Relaxed crystal structures

Bi4S3 (R-3m), relaxed in r2SCAN+D4:
{"group": "R-3m", "cell": {"a": 4.155, "c": 40.552}, "sites": [["Bi", "6c", 0, 0, 0.1445], ["Bi", "6c", 0, 0, 0.2897], ["S", "3a", 0, 0, 0], ["S", "6c", 0, 0, 0.4109]]}

Bi2Sb2Te2S (R-3m), relaxed in r2SCAN+D4:
{"group": "R-3m", "cell": {"a": 4.264, "c": 42.166}, "sites": [["Bi", "6c", 0, 0, 0.1462], ["Sb", "6c", 0, 0, 0.2955], ["S", "3a", 0, 0, 0], ["Te", "6c", 0, 0, 0.4116]]}

Bi8Te3 (R-3m), relaxed in r2SCAN+D4:
{"group": "R-3m", "cell": {"a": 4.476, "c": 67.421}, "sites": [["Bi", "6c", 0, 0, 0.0928], ["Bi", "6c", 0, 0, 0.1788], ["Bi", "6c", 0, 0, 0.3628], ["Bi", "6c", 0, 0, 0.4503], ["Te", "3a", 0, 0, 0], ["Te", "6c", 0, 0, 0.2789]]}
